Relaxed crystal structures

Ba3MoO6 (R-3), relaxed in r2SCAN:
{"group": "R-3", "cell": {"a": 10.304, "c": 11.999}, "sites": [["Ba", "18f", 0.0401, 0.2692, 0.2064], ["Mo", "3a", 0, 0, 0], ["Mo", "3b", 0, 0, 0.5], ["O", "18f", 0.0249, 0.1636, 0.9059], ["O", "18f", 0.0225, 0.1674, 0.4104]]}

LuSb3O6 (R-3), relaxed in r2SCAN:
{"group": "R-3", "cell": {"a": 9.859, "c": 11.428}, "sites": [["Lu", "3a", 0, 0, 0], ["Lu", "3b", 0, 0, 0.5], ["Sb", "18f", 0.0109, 0.2514, 0.2517], ["O", "18f", -0.1051, 0.1054, 0.8808], ["O", "18f", 0.13, 0.2018, 0.382]]}

LuBi3O6 (R-3), relaxed in r2SCAN:
{"group": "R-3", "cell": {"a": 9.79, "c": 11.677}, "sites": [["Lu", "3a", 0, 0, 0], ["Lu", "3b", 0, 0, 0.5], ["Bi", "18f", -0.0023, 0.2484, 0.2538], ["O", "18f", -0.1066, 0.1102, 0.889], ["O", "18f", 0.1338, 0.1941, 0.3781]]}
